Relaxed structures from a DFT study of the etch step Br2(g) → Br (on 1 O) + Br (on 1 Ti) (Br2 breaking its Br-Br bond) on bare anatase TiO2(101)

They can include metastable forms, forms that only their symmetry keeps from distorting, and reference structures, such as a clean host or a free molecule. Many lattices were held, and may come from another functional. Learned potentials proposed many of the starting structures, and made any amorphous part.

A slab (2 Br, 96 O and 48 Ti atoms), relaxed in r2SCAN+rVV10 with the first 36 atoms held:
146
Lattice="11.3252 0 0 0 10.2475 0 0 0 30" pbc="T T F"
O 3.773 1.525 6
O 7.548 1.525 6
O 11.323 1.525 6
O 1.885 6.649 6
O 5.661 6.649 6
O 9.436 6.649 6
O 1.886 3.627 6.66
O 5.661 3.627 6.66
O 9.436 3.627 6.66
O 3.773 8.751 6.66
O 7.548 8.751 6.66
O 11.323 8.751 6.66
Ti 3.774 3.12 6.878
Ti 7.549 3.12 6.878
Ti 11.324 3.12 6.878
Ti 1.886 8.243 6.878
Ti 5.661 8.243 6.878
Ti 9.436 8.243 6.878
Ti 3.773 0.345 7.408
Ti 7.548 0.345 7.408
Ti 11.323 0.345 7.408
O 3.773 5.083 7.402
O 7.548 5.083 7.402
O 11.323 5.083 7.402
Ti 1.885 5.469 7.408
Ti 5.66 5.469 7.408
Ti 9.435 5.469 7.408
O 1.886 10.207 7.402
O 5.661 10.207 7.402
O 9.436 10.207 7.402
O 3.773 2.171 8.378
O 7.549 2.171 8.378
O 11.324 2.171 8.378
O 1.886 7.295 8.378
O 5.661 7.295 8.378
O 9.436 7.295 8.378
O 7.549 10.164 9.45
O 1.886 5.038 9.454
O 5.661 5.04 9.451
O 9.437 5.039 9.451
O 3.774 10.165 9.45
O 11.323 10.165 9.45
Ti -0.001 1.671 10.321
Ti 3.773 1.671 10.321
Ti 7.549 1.67 10.322
Ti 1.886 6.788 10.322
Ti 5.662 6.793 10.322
Ti 9.437 6.793 10.323
O 1.886 2.07 10.371
O 5.661 2.071 10.371
O 9.436 2.07 10.371
O -0.001 7.192 10.371
O 3.774 7.192 10.371
O 7.549 7.193 10.37
O -0.001 3.565 10.946
O 3.773 3.565 10.947
O 7.549 3.565 10.946
O 1.886 8.688 10.938
O 5.661 8.688 10.941
O 9.437 8.689 10.941
Ti 1.886 3.95 11
Ti 5.661 3.952 10.992
Ti 9.437 3.951 10.993
Ti 0 9.073 10.988
Ti 3.773 9.072 10.987
Ti 7.549 9.074 10.989
O 0.001 0.61 11.844
O 3.772 0.609 11.844
O 7.548 0.609 11.842
O 1.887 5.73 11.846
O 5.662 5.733 11.844
O 9.435 5.733 11.844
O 1.885 3.523 12.972
O 5.659 3.529 12.962
O 9.44 3.529 12.962
O 0.001 8.653 12.954
O 3.772 8.652 12.955
O 7.549 8.653 12.957
Ti -0.001 0.192 13.809
Ti 3.773 0.193 13.806
Ti 7.549 0.19 13.81
Ti 1.886 5.303 13.818
Ti 5.663 5.312 13.816
Ti 9.436 5.311 13.816
O 1.887 0.575 13.867
O 5.661 0.578 13.858
O 9.437 0.579 13.857
O -0.001 5.696 13.858
O 3.774 5.696 13.859
O 7.549 5.697 13.86
O 3.774 2.066 14.445
O 7.549 2.071 14.432
O 1.887 7.191 14.434
O 5.662 7.192 14.432
O 9.436 7.192 14.432
O -0.001 2.065 14.452
Ti 1.886 2.466 14.512
Ti 5.662 2.471 14.486
Ti 9.436 2.471 14.487
Ti 0 7.591 14.475
Ti 3.772 7.59 14.475
Ti 7.549 7.595 14.48
O 3.781 9.344 15.342
O 7.549 9.349 15.346
O 11.316 9.345 15.341
O 1.886 4.226 15.36
O 5.66 4.227 15.355
O 9.436 4.227 15.354
O 5.671 1.979 16.432
O 9.42 1.98 16.433
O -0.001 7.097 16.422
O 3.778 7.096 16.428
O 7.548 7.098 16.429
O 1.897 1.977 16.459
Ti 1.885 3.799 17.406
Ti 5.657 3.808 17.4
Ti 9.437 3.807 17.399
O 3.772 4.201 17.401
O 7.546 4.197 17.398
O 11.323 4.196 17.396
Ti -0.001 8.935 17.372
Ti 3.773 8.937 17.365
Ti 7.55 8.926 17.392
O 1.889 9.328 17.357
O 5.665 9.317 17.377
O 9.434 9.319 17.379
Ti 5.67 1.027 17.927
Ti 9.435 1.028 17.929
Ti 0 6.159 17.926
Ti 3.768 6.162 17.934
Ti 7.547 6.152 17.929
Ti 1.888 1.021 17.98
O 3.788 0.52 18.142
O 11.316 0.53 18.118
O 7.549 0.518 18.162
O 1.884 5.655 18.157
O 5.658 5.653 18.158
O 9.436 5.65 18.154
O 1.88 2.643 18.824
O 5.659 2.627 18.805
O 9.438 2.628 18.807
O 3.754 7.773 18.8
O 7.548 7.753 18.803
O 11.324 7.764 18.79
Br 1.955 9.969 20.685
Br 0.126 0.783 21.564

A slab (2 Br, 96 O and 48 Ti atoms), relaxed in r2SCAN+rVV10 with the first 36 atoms held:
146
Lattice="11.3252 0 0 0 10.2475 0 0 0 30" pbc="T T F"
O 3.773 1.525 6
O 7.548 1.525 6
O 11.323 1.525 6
O 1.885 6.649 6
O 5.661 6.649 6
O 9.436 6.649 6
O 1.886 3.627 6.66
O 5.661 3.627 6.66
O 9.436 3.627 6.66
O 3.773 8.751 6.66
O 7.548 8.751 6.66
O 11.323 8.751 6.66
Ti 3.774 3.12 6.878
Ti 7.549 3.12 6.878
Ti 11.324 3.12 6.878
Ti 1.886 8.243 6.878
Ti 5.661 8.243 6.878
Ti 9.436 8.243 6.878
Ti 3.773 0.345 7.408
Ti 7.548 0.345 7.408
Ti 11.323 0.345 7.408
O 3.773 5.083 7.402
O 7.548 5.083 7.402
O 11.323 5.083 7.402
Ti 1.885 5.469 7.408
Ti 5.66 5.469 7.408
Ti 9.435 5.469 7.408
O 1.886 10.207 7.402
O 5.661 10.207 7.402
O 9.436 10.207 7.402
O 3.773 2.171 8.378
O 7.549 2.171 8.378
O 11.324 2.171 8.378
O 1.886 7.295 8.378
O 5.661 7.295 8.378
O 9.436 7.295 8.378
O 7.547 10.166 9.449
O 1.885 5.037 9.464
O 5.661 5.04 9.454
O 9.437 5.04 9.452
O 3.774 10.167 9.452
O 11.323 10.167 9.451
Ti -0.001 1.672 10.32
Ti 3.772 1.682 10.306
Ti 7.55 1.673 10.32
Ti 1.882 6.763 10.313
Ti 5.662 6.795 10.321
Ti 9.438 6.795 10.321
O 1.888 2.07 10.377
O 5.66 2.072 10.372
O 9.436 2.072 10.372
O -0.001 7.191 10.372
O 3.771 7.194 10.369
O 7.547 7.193 10.369
O 3.775 3.564 10.948
O 7.548 3.566 10.948
O 1.886 8.691 10.938
O 5.659 8.688 10.941
O 9.436 8.689 10.938
O 11.324 3.565 10.951
Ti 5.662 3.953 10.997
Ti 9.438 3.954 10.996
Ti 0.006 9.071 10.989
Ti 3.763 9.06 10.981
Ti 7.549 9.073 10.986
Ti 1.885 3.936 11.056
O 0.007 0.616 11.845
O 3.767 0.617 11.843
O 7.55 0.611 11.84
O 5.656 5.738 11.846
O 9.433 5.738 11.843
O 1.89 5.737 11.853
O 1.889 3.529 12.996
O 5.653 3.538 12.967
O 9.442 3.539 12.965
O 3.772 8.665 12.963
O 7.543 8.659 12.956
O 11.321 8.664 12.952
Ti 3.769 0.244 13.749
Ti 0 0.206 13.803
Ti 7.551 0.203 13.804
Ti 1.872 5.268 13.807
Ti 5.668 5.324 13.815
Ti 9.438 5.325 13.815
O 1.891 0.585 13.893
O 5.659 0.594 13.854
O 9.437 0.588 13.862
O 3.77 5.708 13.874
O 7.545 5.711 13.854
O 11.322 5.704 13.856
O 7.55 2.084 14.417
O 1.883 7.209 14.42
O 9.433 7.202 14.433
O 3.778 2.077 14.468
O 11.322 2.074 14.459
Ti 5.669 2.483 14.494
Ti 9.439 2.482 14.492
O 5.654 7.197 14.452
Ti 0.008 7.6 14.474
Ti 3.753 7.573 14.459
Ti 7.548 7.606 14.481
Ti 1.882 2.437 14.669
O 0 9.357 15.335
O 3.793 9.382 15.345
O 7.54 9.363 15.343
O 5.671 4.242 15.355
O 9.436 4.245 15.354
O 1.874 4.257 15.377
O 5.721 2.003 16.443
O 9.401 2.01 16.434
O 0.011 7.119 16.418
O 7.545 7.115 16.431
O 1.873 2.018 16.524
O 3.714 7.155 16.455
Ti 3.758 9.105 17.211
O 3.776 4.246 17.348
Ti 1.849 3.764 17.389
Ti 5.693 3.83 17.396
Ti 9.447 3.832 17.399
O 7.548 4.223 17.404
O 11.321 4.221 17.409
Ti 7.56 8.948 17.383
Ti 0.005 8.979 17.356
O 5.665 9.341 17.39
O 9.431 9.349 17.355
O 1.897 9.368 17.383
Ti 5.697 1.06 17.949
Ti 9.433 1.057 17.933
Ti 3.739 6.08 17.859
Ti 0.005 6.201 17.933
Ti 7.553 6.181 17.936
O 3.806 0.578 18.079
O 11.292 0.572 18.096
O 9.438 5.681 18.142
O 7.554 0.532 18.183
O 1.894 5.697 18.159
O 5.649 5.679 18.153
Ti 1.866 0.999 18.35
O 5.654 2.668 18.81
O 9.436 2.661 18.805
O 7.575 7.78 18.799
O 11.315 7.805 18.777
O 1.902 2.74 18.876
O 3.812 7.791 18.855
Br 4.675 8.103 20.418
Br 1.846 0.12 20.593

A slab (2 Br, 96 O and 48 Ti atoms), relaxed in r2SCAN+rVV10 with the first 36 atoms held:
146
Lattice="11.3252 0 0 0 10.2475 0 0 0 30" pbc="T T F"
O 3.773 1.525 6
O 7.548 1.525 6
O 11.323 1.525 6
O 1.885 6.649 6
O 5.661 6.649 6
O 9.436 6.649 6
O 1.886 3.627 6.66
O 5.661 3.627 6.66
O 9.436 3.627 6.66
O 3.773 8.751 6.66
O 7.548 8.751 6.66
O 11.323 8.751 6.66
Ti 3.774 3.12 6.878
Ti 7.549 3.12 6.878
Ti 11.324 3.12 6.878
Ti 1.886 8.243 6.878
Ti 5.661 8.243 6.878
Ti 9.436 8.243 6.878
Ti 3.773 0.345 7.408
Ti 7.548 0.345 7.408
Ti 11.323 0.345 7.408
O 3.773 5.083 7.402
O 7.548 5.083 7.402
O 11.323 5.083 7.402
Ti 1.885 5.469 7.408
Ti 5.66 5.469 7.408
Ti 9.435 5.469 7.408
O 1.886 10.207 7.402
O 5.661 10.207 7.402
O 9.436 10.207 7.402
O 3.773 2.171 8.378
O 7.549 2.171 8.378
O 11.324 2.171 8.378
O 1.886 7.295 8.378
O 5.661 7.295 8.378
O 9.436 7.295 8.378
O 1.886 5.04 9.454
O 5.66 5.041 9.452
O 9.437 5.041 9.452
O 3.773 10.166 9.452
O 7.549 10.165 9.451
O 11.324 10.166 9.452
Ti -0.001 1.672 10.322
Ti 3.773 1.672 10.322
Ti 7.549 1.672 10.321
Ti 1.886 6.792 10.322
Ti 5.661 6.795 10.322
Ti 9.437 6.795 10.322
O 1.886 2.072 10.372
O 5.661 2.073 10.371
O 9.436 2.073 10.371
O -0.001 7.195 10.372
O 3.773 7.195 10.372
O 7.549 7.195 10.37
O -0.001 3.566 10.947
O 3.773 3.566 10.947
O 7.549 3.567 10.946
O 1.886 8.69 10.943
O 5.661 8.69 10.943
O 9.437 8.69 10.943
Ti 1.886 3.952 10.998
Ti 5.661 3.954 10.992
Ti 9.437 3.953 10.992
Ti 3.772 9.077 10.991
Ti 7.548 9.076 10.989
Ti 11.324 9.076 10.992
O 0 0.612 11.846
O 3.772 0.612 11.845
O 7.549 0.611 11.843
O 1.886 5.733 11.846
O 5.662 5.736 11.844
O 9.436 5.736 11.844
O 1.886 3.528 12.973
O 5.657 3.533 12.962
O 9.441 3.533 12.962
O -0.001 8.657 12.961
O 3.772 8.657 12.96
O 7.549 8.655 12.959
Ti 3.772 0.195 13.813
Ti 7.547 0.194 13.811
Ti 11.324 0.195 13.813
Ti 1.887 5.311 13.815
Ti 5.663 5.318 13.814
Ti 9.437 5.317 13.815
O 1.886 0.583 13.866
O 5.66 0.581 13.861
O 9.437 0.581 13.861
O 0 5.703 13.861
O 3.773 5.703 13.859
O 7.549 5.704 13.86
O 7.548 2.075 14.426
O 1.886 7.196 14.438
O 5.661 7.197 14.437
O 9.437 7.197 14.438
O 3.774 2.071 14.452
O 11.323 2.071 14.452
Ti 1.885 2.472 14.509
Ti 5.66 2.476 14.485
Ti 9.434 2.475 14.485
Ti 0 7.597 14.482
Ti 3.772 7.596 14.482
Ti 7.549 7.6 14.484
O 0.001 9.351 15.35
O 3.771 9.351 15.35
O 7.548 9.353 15.348
O 1.886 4.233 15.361
O 5.661 4.232 15.353
O 9.437 4.232 15.353
O 5.684 1.987 16.43
O 9.414 1.987 16.431
O 0.001 7.105 16.432
O 3.772 7.105 16.431
O 7.549 7.103 16.434
O 1.886 1.985 16.461
Ti 1.887 3.816 17.399
Ti 5.661 3.814 17.395
Ti 9.438 3.815 17.396
O -0.001 4.207 17.392
O 3.774 4.206 17.393
O 7.549 4.204 17.395
Ti 3.78 8.941 17.385
Ti 7.549 8.93 17.395
Ti 11.318 8.941 17.386
O 1.886 9.335 17.403
O 5.666 9.323 17.38
O 9.432 9.323 17.381
Ti 5.669 1.037 17.927
Ti 9.428 1.037 17.927
Ti -0.001 6.165 17.935
Ti 3.774 6.166 17.934
Ti 7.549 6.158 17.935
Ti 1.886 1.02 17.97
O 3.789 0.539 18.116
O 11.309 0.539 18.118
O 7.549 0.523 18.164
O 1.887 5.66 18.162
O 5.661 5.655 18.159
O 9.437 5.656 18.159
O 5.655 2.636 18.803
O 9.442 2.636 18.804
O 1.887 2.663 18.828
O 3.779 7.769 18.801
O 7.549 7.76 18.807
O 11.317 7.769 18.802
Br 1.89 0.805 20.845
Br 1.889 8.976 21.835

A slab (2 Br, 96 O and 48 Ti atoms), relaxed in r2SCAN+rVV10 with the first 36 atoms held:
146
Lattice="11.3252 0 0 0 10.2475 0 0 0 30" pbc="T T F"
O 3.773 1.525 6
O 7.548 1.525 6
O 11.323 1.525 6
O 1.885 6.649 6
O 5.661 6.649 6
O 9.436 6.649 6
O 1.886 3.627 6.66
O 5.661 3.627 6.66
O 9.436 3.627 6.66
O 3.773 8.751 6.66
O 7.548 8.751 6.66
O 11.323 8.751 6.66
Ti 3.774 3.12 6.878
Ti 7.549 3.12 6.878
Ti 11.324 3.12 6.878
Ti 1.886 8.243 6.878
Ti 5.661 8.243 6.878
Ti 9.436 8.243 6.878
Ti 3.773 0.345 7.408
Ti 7.548 0.345 7.408
Ti 11.323 0.345 7.408
O 3.773 5.083 7.402
O 7.548 5.083 7.402
O 11.323 5.083 7.402
Ti 1.885 5.469 7.408
Ti 5.66 5.469 7.408
Ti 9.435 5.469 7.408
O 1.886 10.207 7.402
O 5.661 10.207 7.402
O 9.436 10.207 7.402
O 3.773 2.171 8.378
O 7.549 2.171 8.378
O 11.324 2.171 8.378
O 1.886 7.295 8.378
O 5.661 7.295 8.378
O 9.436 7.295 8.378
O 1.886 5.038 9.454
O 5.661 5.039 9.452
O 9.437 5.039 9.452
O 3.774 10.165 9.45
O 7.548 10.164 9.45
O 11.323 10.165 9.45
Ti -0.001 1.671 10.321
Ti 3.774 1.671 10.321
Ti 7.549 1.67 10.321
Ti 1.886 6.788 10.322
Ti 5.661 6.793 10.322
Ti 9.436 6.793 10.322
O 1.886 2.07 10.371
O 5.661 2.071 10.371
O 9.436 2.07 10.371
O 3.773 7.192 10.371
O 7.549 7.193 10.37
O 11.324 7.192 10.371
O -0.001 3.565 10.946
O 3.774 3.564 10.947
O 7.549 3.565 10.946
O 1.886 8.689 10.938
O 5.661 8.688 10.941
O 9.436 8.689 10.941
Ti 1.886 3.949 11
Ti 5.661 3.951 10.992
Ti 9.436 3.951 10.992
Ti 0 9.073 10.988
Ti 3.772 9.073 10.987
Ti 7.548 9.074 10.988
O 0.001 0.61 11.844
O 3.772 0.609 11.844
O 7.549 0.609 11.843
O 1.886 5.73 11.847
O 5.662 5.733 11.845
O 9.435 5.732 11.844
O 1.885 3.523 12.972
O 5.66 3.529 12.963
O 9.439 3.528 12.963
O 0.001 8.652 12.955
O 3.771 8.651 12.955
O 7.548 8.652 12.958
Ti -0.001 0.191 13.809
Ti 3.774 0.192 13.807
Ti 7.549 0.189 13.811
Ti 1.886 5.303 13.817
Ti 5.662 5.311 13.816
Ti 9.435 5.311 13.816
O 1.887 0.575 13.867
O 5.662 0.577 13.857
O 9.437 0.579 13.857
O 3.773 5.696 13.86
O 7.548 5.697 13.861
O 11.324 5.696 13.858
O 3.775 2.066 14.444
O 7.549 2.069 14.434
O 1.886 7.191 14.435
O 5.661 7.192 14.433
O 9.436 7.192 14.432
O -0.001 2.065 14.452
Ti 1.887 2.465 14.511
Ti 5.662 2.47 14.486
Ti 9.436 2.47 14.488
Ti 0 7.59 14.475
Ti 3.772 7.59 14.476
Ti 7.549 7.594 14.481
O 3.78 9.344 15.343
O 7.55 9.347 15.347
O 11.317 9.344 15.342
O 1.885 4.226 15.36
O 5.659 4.226 15.355
O 9.436 4.226 15.355
O 5.67 1.978 16.432
O 9.42 1.978 16.434
O 3.777 7.095 16.429
O 7.548 7.097 16.431
O 11.323 7.096 16.422
O 1.898 1.975 16.458
Ti 1.884 3.799 17.404
Ti 5.656 3.807 17.4
Ti 9.436 3.807 17.399
O 3.772 4.201 17.401
O 7.546 4.197 17.398
O 11.322 4.196 17.395
Ti -0.001 8.935 17.371
Ti 3.773 8.936 17.368
Ti 7.55 8.925 17.392
O 1.889 9.327 17.358
O 5.665 9.317 17.378
O 9.434 9.318 17.381
Ti 5.67 1.027 17.928
Ti 9.434 1.028 17.93
Ti -0.001 6.159 17.927
Ti 3.768 6.161 17.934
Ti 7.547 6.152 17.931
Ti 1.889 1.021 17.979
O 3.788 0.519 18.144
O 11.317 0.53 18.116
O 7.549 0.517 18.163
O 9.435 5.649 18.156
O 1.884 5.654 18.156
O 5.657 5.652 18.159
O 1.879 2.642 18.822
O 5.658 2.627 18.805
O 9.438 2.628 18.808
O 0 7.763 18.791
O 3.754 7.772 18.801
O 7.548 7.753 18.804
Br 1.943 9.977 20.688
Br 0.109 0.796 21.547
